Relaxed structures: amorphous Si55Al28Y17 oxynitride with 50% N

A learned potential made each cell by melting and quenching, and DFT then relaxed it at 0 K.

A cell of the glass, with its volume free (Al12N29O29Si22Y7), relaxed in r2SCAN+rVV10:
99
Lattice="10.5501 0 0 0 10.5501 0 0 0 10.5501" pbc="T T T"
Al 8.156 6.055 0.003
O 9.424 2.085 0.11
Y 0.692 8.294 0.076
O 1.231 3.139 0.196
Si 4.85 2.526 0.392
Si 10.176 3.509 0.397
O 6.424 6.395 0.43
O 5.909 3.759 0.463
N 8.109 10.487 0.479
Si 5.402 7.634 0.721
Si 8.039 8.82 0.887
Si 6.439 0.159 1.08
Si 9.487 0.742 1.077
Y 2.169 0.988 1.087
N 0.29 10.305 1.084
N 6.357 8.961 1.18
O 0.317 6.699 1.367
O 2.579 5.048 1.678
O 8.246 5.728 1.826
N 4.074 2.508 1.954
O 9.993 3.834 1.958
N 4.551 6.898 2.038
O 2.348 8.18 1.983
Y 6.153 5.005 2.169
Si 2.835 6.541 2.244
O 8.853 8.45 2.246
N 3.736 10.472 2.311
Al 9.515 6.753 2.424
N 6.421 1.022 2.564
Al 2.685 3.574 2.668
N 9.203 1.312 2.792
N 1.36 2.227 2.881
Si 4.726 1.178 2.966
Si 10.312 2.665 3.071
Si 2.946 9.29 3.183
Si 7.675 1.229 3.735
Y 9.95 9.64 3.721
N 2.802 6.439 3.901
Al 4.68 7.086 3.946
O 1.602 9.914 3.905
O 9.819 7.185 4.131
O 6.523 7.568 4.229
O 3.061 3.576 4.393
O 9.828 3.338 4.458
O 7.866 10.344 4.525
N 4.66 1.198 4.642
N 5.393 5.413 4.628
N 3.938 8.782 4.602
Y 2.397 1.438 4.895
N 7.378 2.496 4.934
N 8.175 5.323 5.321
Si 6.666 6.303 5.341
Si 2.022 6.352 5.313
O 0.547 5.441 5.399
Si 8.59 3.596 5.489
Al 4.109 4.441 5.477
Si 9.617 6.25 5.452
Y 6.099 9.408 5.617
Al 5.771 1.963 5.842
N 1.698 7.866 6.028
Si 2.983 9.018 6.039
O 10.004 9.511 5.986
O 1.008 2.56 6.274
N 2.822 5.383 6.433
N 2.37 10.48 6.633
O 4.842 3.278 6.659
Al 1.195 4.292 6.68
N 6.466 7.24 6.783
Si 0.328 8.311 6.839
N 9.726 7.08 6.923
O 6.096 0.641 6.976
N 9.437 3.676 7.119
O 4.005 8.561 7.285
Si 10.427 2.205 7.473
Si 9.438 10.053 7.484
N 9.194 1.099 7.599
Al 8.099 7.404 7.713
O 8.095 9.227 7.909
Si 1.702 0.019 8.168
Al 2.852 5.67 8.277
N 0.337 9.363 8.258
Al 5.07 3.592 8.424
O 6.839 3.176 8.464
Al 8.26 4.294 8.462
N 1.581 4.376 8.463
O 4.609 5.317 8.527
Al 5.837 6.593 8.535
N 1.196 1.608 8.637
Y 7.157 0.959 8.795
N 7.599 5.973 8.762
Si 3.567 8.454 8.872
O 2.404 7.261 9.011
Si 2.07 3.019 9.283
O 2.705 9.826 9.352
N 3.747 2.825 9.595
N 4.931 7.913 9.638
O 9.298 4.546 10.026
O 8.779 7.8 10.378
N 5.589 1.04 10.492

A cell of the glass, with its volume free (Al11N30O30Si24Y7), relaxed in r2SCAN+rVV10:
102
Lattice="10.665 0 0 0 10.665 0 0 0 10.665" pbc="T T T"
O 6.106 1.893 0.094
N 1.109 4.088 0.14
Al 10.097 0.821 0.343
O 5.205 6.459 0.36
O 1.162 1.518 0.576
N 8.737 2.315 0.705
N 3.959 4.063 0.827
O 1.985 8.549 0.759
N 4.465 9.973 1.221
Si 2.383 4.373 1.29
N 7.757 8.907 1.259
Si 7.142 2.181 1.393
O 2.313 5.98 1.709
Si 2.995 9.273 1.8
Y 5.917 7.609 1.945
N 9.807 0.334 2.143
O 4.254 1.8 2.329
Y 10.292 3.092 2.303
N 6.644 3.527 2.277
Y 0.319 6.818 2.347
Si 5.069 0.344 2.441
N 6.818 0.719 2.399
O 9.516 5.144 2.442
Si 8.28 10.068 2.372
Al 4.79 3.73 2.523
N 1.894 3.473 2.643
N 2.005 10.435 2.553
Al 2.497 1.604 2.692
O 3.689 7.969 2.654
Si 0.388 10.187 2.996
Si 3.139 6.462 3.125
O 7.23 6.467 3.102
O 10.485 8.676 3.102
N 4.349 5.373 3.517
Si 8.49 5.708 3.654
O 4.78 10.342 3.884
Si 6.933 3.377 3.953
N 8.045 9.807 4.044
N 8.196 2.061 4.126
N 1.835 6.67 4.137
Si 7.279 0.609 4.307
N 2.196 1.766 4.445
O 9.509 6.599 4.542
N 5.394 3.183 4.619
Al 1.767 3.511 4.589
O 10.596 3.564 4.606
N 8.095 4.427 4.742
O 0.292 10.516 4.661
Si 9.112 3.045 5.114
Al 4.441 4.667 5.234
Y 9.598 8.701 5.315
Si 1.591 0.572 5.395
Al 4.522 0.002 5.614
N 6.325 0.827 5.694
Si 2.015 6.527 5.818
O 2.708 10.038 5.764
N 2.552 4.693 5.994
Al 5.458 2.377 6.387
O 0.532 6.941 6.42
O 3.838 1.614 6.539
O 7.691 8.166 6.457
Y 9.789 5.33 6.563
O 9.327 2.751 6.668
N 1.157 1.297 6.849
O 5.411 4.31 6.834
N 3.189 7.346 6.76
O 4.855 9.686 7.123
Al 3.106 9.182 7.342
N 9.426 10.331 7.273
Y 7.095 10.145 7.35
Al 10.153 1.37 7.521
N 7.892 5.61 7.607
Si 2.609 1.462 7.672
Si 7.48 7.255 7.803
Al 2.455 4.44 7.961
Si 6.284 5.189 7.977
N 5.765 6.855 8.1
O 5.622 1.743 8.226
Si 4.045 6.962 8.204
O 0.714 4.937 8.266
O 2.878 0.043 8.457
O 0.732 8.789 8.585
Si 9.846 9.333 8.607
N 2.52 2.726 8.8
O 7.843 2.673 8.85
N 8.457 8.162 8.929
N 3.485 5.568 9.027
O 3.4 8.299 9.074
N 10.387 2.131 9.263
Si 6.29 2.705 9.339
N 5.904 4.326 9.435
O 6.706 9.946 9.588
Y 4.695 10.576 9.71
Si 9.057 3.044 9.844
Si 0.247 5.205 9.819
Al 1.678 7.984 9.824
Si 1.259 2.564 9.947
O 9.375 4.649 9.93
N 9.502 10.086 10.094
Si 4.616 5.12 10.32
Si 8.044 9.21 10.287
O 0.514 6.69 10.365

A cell of the glass, with its volume free (Al12N29O29Si22Y7), relaxed in r2SCAN+rVV10:
99
Lattice="10.6218 0 0 0 10.6218 0 0 0 10.6218" pbc="T T T"
Si 9.518 10.317 0.024
Si 9.21 3.795 0.135
O 0.245 3.936 0.071
Al 4.519 1.605 0.183
O 9.737 8.679 0.165
Si 4.65 9.183 0.167
O 3.503 7.917 0.265
N 7.918 0.181 0.443
O 3.856 10.544 0.37
Y 1.337 8.908 0.737
Y 1.461 2.093 0.834
O 6.066 2.077 0.908
N 0.161 0.271 1.045
O 3.823 5.423 1.029
N 6.438 5.754 1.125
Si 6.923 7.375 1.188
N 5.793 8.728 1.419
Si 7.5 1.567 1.46
N 8.684 2.915 1.512
Al 7.398 9.682 1.946
Si 5.112 5.377 2.011
N 3.372 1.755 2.148
N 8.169 7.843 2.244
O 9.602 5.285 2.384
N 0.408 7.657 2.434
O 5.25 3.977 2.818
N 2.384 9.621 2.82
N 7.594 0.634 2.948
Si 9.483 3.705 2.856
Si 9.58 6.907 2.928
N 0.338 2.783 3.013
Y 9.998 0.518 3.174
Si 3.1 0.478 3.251
O 4.97 6.303 3.33
Al 3.955 2.945 3.431
Si 1.355 8.413 3.626
Y 4.331 8.436 3.621
N 2.667 4.27 4.143
O 8.511 3.651 4.172
O 4.337 0.076 4.29
Si 1.45 3.063 4.293
N 2.476 7.402 4.409
O 0.244 9.418 4.39
O 2.363 1.538 4.492
Al 5.235 4.737 4.531
N 9.425 6.56 4.62
N 4.993 2.728 5.029
Y 6.992 1.464 5.087
Si 2.639 5.836 5.104
O 5.94 8.178 5.138
O 9.259 1.139 5.154
Al 8.405 5.108 5.164
N 6.667 5.328 5.521
O 8.371 9.226 5.687
Al 3.742 1.418 5.84
N 0.649 2.939 5.774
N 4.247 5.792 5.903
Si 10.331 6.486 6.047
Si 5.773 6.68 6.021
Al 10.103 9.476 5.982
N 1.233 5.641 6.105
Si 10.285 1.641 6.315
Si 6.931 8.968 6.322
N 0.452 0.229 6.772
Si 0.486 4.266 6.771
N 9.493 4.998 6.812
N 10.508 7.932 6.892
O 7.101 2.678 7.003
N 6.47 10.449 6.997
O 3.82 0.114 7.066
O 3.361 2.665 7.138
Y 5.251 3.822 7.206
N 6.549 7.562 7.31
O 9.479 2.379 7.49
Al 8.315 3.784 7.8
Si 5.081 10.541 8.045
O 1.163 3.918 8.248
Si 0.622 7.931 8.376
Si 0.611 0.045 8.456
O 6.878 4.744 8.48
Al 2.423 2.578 8.568
Y 7.755 1.08 8.684
Si 6.118 7.752 8.906
N 9.627 0.013 9.012
N 1.406 9.227 8.981
O 5.344 1.203 9.065
O 1.391 1.321 9.152
N 5.231 9.167 9.17
O 2.622 5.716 9.448
O 5.104 6.458 9.404
N 0.143 6.674 9.357
O 8.476 3.075 9.525
Al 1.005 5.123 9.559
Al 6.968 5.516 10.012
N 7.381 7.426 10.021
O 3.295 2.744 10.101
Al 9.223 7.123 10.198
Si 3.739 6.367 10.332
O 8.734 5.353 10.488

A cell of the glass, with its volume free (Al11N28O29Si22Y7), relaxed in r2SCAN+rVV10:
97
Lattice="10.5041 0 0 0 10.5041 0 0 0 10.5041" pbc="T T T"
Si 4.961 2.885 0.442
N 8.5 2.91 0.522
Al 7.438 4.365 0.475
O 0.649 2.098 0.61
Si 7.615 1.443 0.668
N 10.434 6.726 0.705
O 4.564 9.676 0.878
O 5.999 1.723 1.024
Si 3.639 5.324 1.036
N 8.456 0.395 1.649
Y 6.591 7.281 1.624
O 2.644 1.029 1.711
N 4.293 3.776 1.726
N 4.511 6.564 1.934
Y 0.339 0.304 2.037
Si 3.514 10.208 1.98
N 6.946 4.964 2.133
N 2.273 5.428 2.228
Si 0.669 6.118 2.169
O 2.358 9.054 2.283
O 10.125 4.849 2.573
O 6.7 9.107 2.915
Y 2.361 2.974 3.002
Si 7.99 10.117 3.039
Al 8.402 5.197 3.125
Al 5.616 4.056 3.154
O 0.288 2.024 3.268
O 9.369 9.256 3.349
O 4.339 0.002 3.378
Si 3.681 6.138 3.403
O 8.408 6.899 3.412
N 0.574 7.296 3.391
Si 1.864 8.383 3.743
Al 10.263 3.529 3.886
N 5.935 2.378 3.972
Si 9.604 7.803 4.106
O 8.633 3.955 4.348
O 8.057 0.601 4.382
Si 4.655 1.316 4.4
N 4.674 5.15 4.433
N 3.158 7.444 4.39
Y 5.203 8.717 4.631
O 1.197 3.945 4.746
N 1.349 9.62 4.696
N 3.246 2.056 4.874
Si 6.93 1.534 5.114
O 6.99 8.49 5.538
N 5.647 0.407 5.556
N 9.551 7.754 5.813
O 6.872 5.137 6.03
Al 8.176 3.986 6.073
Si 5.232 5.269 6.219
Si 1.889 9.881 6.231
Al 2.876 6.995 6.253
O 3.629 9.587 6.289
Si 2.76 2.047 6.499
N 7.566 2.283 6.484
Al 1.036 4.325 6.489
Si 8.159 8.337 6.564
O 9.837 3.75 6.696
N 1.466 6.017 6.678
N 1.494 0.922 6.849
Y 9.659 1.316 6.932
N 4.551 6.734 6.915
Si 4.828 10.471 7.005
Al 0.321 7.286 7.062
O 4.103 1.404 7.338
N 1.541 8.643 7.4
O 8.492 9.763 7.417
N 4.883 4.15 7.485
N 2.271 3.341 7.578
O 7.641 7.287 7.707
Y 6.039 2.404 8.252
N 5.667 9.93 8.374
Si 3.602 3.959 8.617
Al 4.399 6.626 8.801
O 10.214 6.968 8.802
O 10.068 1.908 8.891
Al 7.496 9.841 8.917
Si 1.974 8.948 9.035
O 2.934 10.289 9.171
Y 1.872 1.613 9.286
Si 7.499 7.05 9.278
O 3.371 8.012 9.363
O 7.526 0.934 9.593
N 3.914 2.566 9.661
O 5.914 7.109 9.747
Al 4.432 9.488 9.673
O 0.086 4.283 9.831
N 3.529 5.291 9.793
N 8.199 5.639 9.9
Si 9.898 5.715 9.918
O 6.08 3.774 10.08
N 8.254 8.437 10.051
N 0.678 9.302 10.089
Si 10.002 8.14 10.193
Si 9.963 2.795 10.26

A cell of the glass, with its volume free (Al12N31O30Si24Y7), relaxed in r2SCAN+rVV10:
104
Lattice="10.6508 0 0 0 10.6508 0 0 0 10.6508" pbc="T T T"
Si 4.339 7.089 0.027
O 4.945 0.903 0.297
N 7.719 9.908 0.321
Al 2.188 9.102 0.364
N 10.54 3.216 0.65
Al 7.585 6.445 0.709
N 2.185 0.229 0.85
Si 9.546 1.715 0.874
O 5.731 6.633 0.856
O 5.713 3.214 0.964
N 3.699 8.295 0.986
Al 7.379 3.806 1.193
O 8.1 2.215 1.402
Al 2.985 5.322 1.548
N 1.274 6.09 1.492
N 0.825 8.838 1.669
Si 7.478 9.275 1.804
O 2.429 3.708 1.936
O 5.799 9.352 1.909
N 10.387 0.853 2.082
N 8.249 7.79 2.126
Si 1.073 10.442 2.072
Al 0.399 4.152 2.198
N 7.275 5.149 2.441
Y 5.583 1.017 2.516
Si 1.197 7.481 2.526
O 4.056 5.766 2.741
Al 4.158 8.55 2.794
O 7.644 10.49 2.922
O 9.794 4.949 3.006
Al 5.74 6.009 2.967
O 3.454 1.895 3.401
Si 2.467 3.191 3.54
O 2.499 7.815 3.537
N 0.817 2.916 3.648
Si 9.083 7.669 3.621
Si 0.11 1.383 3.683
O 0.072 7.278 3.733
Si 8.395 5.017 3.753
N 1.402 0.138 3.884
O 5.349 7.666 3.986
N 4.183 10.123 4.029
O 6.083 2.173 4.254
O 9.309 9.134 4.36
Si 8.34 10.464 4.389
Si 3.009 0.659 4.471
N 9.266 1.199 4.499
O 5.748 4.931 4.457
N 8.339 6.513 4.661
O 2.946 4.154 4.774
Si 6.404 3.55 5.017
N 8.149 3.805 4.994
Al 5.491 9.227 5
Y 1.295 8.464 5.383
N 7.056 10.263 5.455
Si 8.913 2.364 5.674
Y 4.37 5.907 5.775
N 2.947 1.472 6.05
Si 7.974 6.633 6.328
O 10.363 2.166 6.404
Al 2.495 3.492 6.388
O 5.759 3.441 6.503
O 3.22 7.858 6.55
O 7.846 2.038 6.824
N 5.432 9.173 6.849
N 6.403 6.205 6.939
N 8.225 8.209 6.918
Y 5.833 1.289 6.957
Si 7.145 9.476 7.022
N 0.929 4.281 7.1
O 0.665 7.148 7.185
O 1.104 9.805 7.151
O 3.523 4.579 7.386
Al 2.204 0.498 7.456
N 9.058 5.969 7.604
Si 0.131 5.655 7.738
Si 4.066 8.665 7.711
Si 0.17 2.892 7.768
Y 7.474 3.977 8.15
O 3.466 10.112 8.32
O 1.392 1.847 8.393
Al 0.643 8.569 8.374
N 7.327 10.374 8.445
Si 8.675 7.601 8.491
Si 6.108 6.613 8.59
N 9.566 3.297 8.754
O 6.116 2.338 9.002
N 4.732 7.652 9.014
Al 3.949 4.62 9.066
N 9.657 8.846 9.114
O 5.625 5.127 9.165
N 0.312 5.532 9.526
N 7.382 7.258 9.535
Si 8.651 10.184 9.611
N 1.739 7.97 9.669
O 3.761 3.016 9.825
O 9.612 0.825 10.125
Si 9.802 4.291 10.093
Y 5.726 9.664 10.153
Si 5.212 2.366 10.324
N 3.207 5.731 10.393
Si 1.491 6.445 10.353
Y 1.873 2.113 10.631
N 8.26 4.824 10.574

A cell of the glass, with its volume free (Al12N29O29Si22Y7), relaxed in r2SCAN+rVV10:
99
Lattice="10.5046 0 0 0 10.5046 0 0 0 10.5046" pbc="T T T"
O 5.802 7.901 0.269
O 0.871 9.648 0.432
N 4.359 5.754 0.486
O 6.984 0.26 0.628
Si 3.205 4.533 0.728
N 1.534 4.88 0.683
Si 1.817 8.216 0.708
N 3.399 8.604 0.757
O 7.046 5.24 0.929
Si 4.469 7.36 1.124
Al 6.426 1.941 1.191
Si 8.358 4.304 1.246
N 2.156 1.461 1.387
N 9.844 1.144 1.479
Si 0.832 0.336 1.697
O 8.409 8.312 1.69
Al 0.618 5.638 2.035
N 1.014 7.443 2.032
N 7.736 2.879 2.125
Al 7.405 9.702 2.062
N 4.976 1.614 2.18
Si 3.392 2.162 2.423
N 3.423 3.927 2.435
N 9.326 5.223 2.366
Y 5.582 5.065 2.595
Si 8.914 1.773 2.799
Al 8.666 6.954 2.809
N 4.656 7.1 2.781
N 0.923 9.988 3.115
O 6.053 9.424 3.15
O 8.083 0.362 3.397
Si 0.786 8.337 3.496
Al 5.007 0.583 3.714
O 0.969 4.976 3.681
O 7.202 6.395 3.666
Si 4.821 8.452 3.733
O 3.78 9.745 3.702
O 3.09 1.496 3.94
Al 9.82 4.344 3.979
Al 2.646 4.655 3.994
O 9.796 7.716 4.02
N 9.768 2.526 4.056
Al 2.153 10.279 4.469
N 1.816 8.384 4.902
O 3.22 5.957 4.99
Si 7.276 5.635 5.106
Si 7.518 0.153 5.181
N 6.037 0.952 5.192
O 6.078 4.54 5.208
O 2.906 3.608 5.309
N 8.816 5.028 5.341
N 4.713 8.077 5.442
Si 10.083 1.838 5.603
Si 3.057 7.442 5.574
N 1.035 0.941 5.665
Al 2.595 1.99 5.719
N 7.43 9.102 5.845
O 8.805 0.849 5.906
O 7.067 6.703 6.323
Y 9.33 7.79 6.279
O 3.492 0.546 6.365
Si 6.142 8.118 6.426
Al 5.173 1.053 6.796
N 10.112 3.144 6.886
Al 5.961 4.082 6.979
Si 9.07 4.59 7.005
O 2.489 6.98 7.112
Y 3.115 4.695 7.226
O 2.168 2.574 7.42
N 4.845 2.752 7.495
O 9.479 6.068 7.583
Y 1.643 0.318 7.783
O 5.066 5.371 7.808
O 0.35 8.706 7.751
N 7.598 4.066 7.85
O 5.709 8.09 7.995
Si 0.821 3.185 8.129
Si 1.735 7.932 8.223
O 2.812 9.116 8.349
N 1.187 4.762 8.494
N 5.832 0.608 8.609
N 8.461 1.45 9.101
Si 4.783 2.199 9.115
Si 7.815 3.032 9.19
O 8.019 9.252 9.185
Si 7.367 0.215 9.323
O 3.437 0.974 9.382
N 0.862 1.981 9.442
Y 6.171 6.166 9.448
Y 4.639 9.359 9.476
Si 0.758 5.637 9.85
N 1.42 7.287 9.751
O 6.233 2.804 10.029
N 3.576 3.207 10.154
Y 9.596 8.249 10.203
Si 2.391 1.97 10.273
Al 9.753 1.961 10.347
N 8.95 3.628 10.316
O 9.773 6.146 10.351
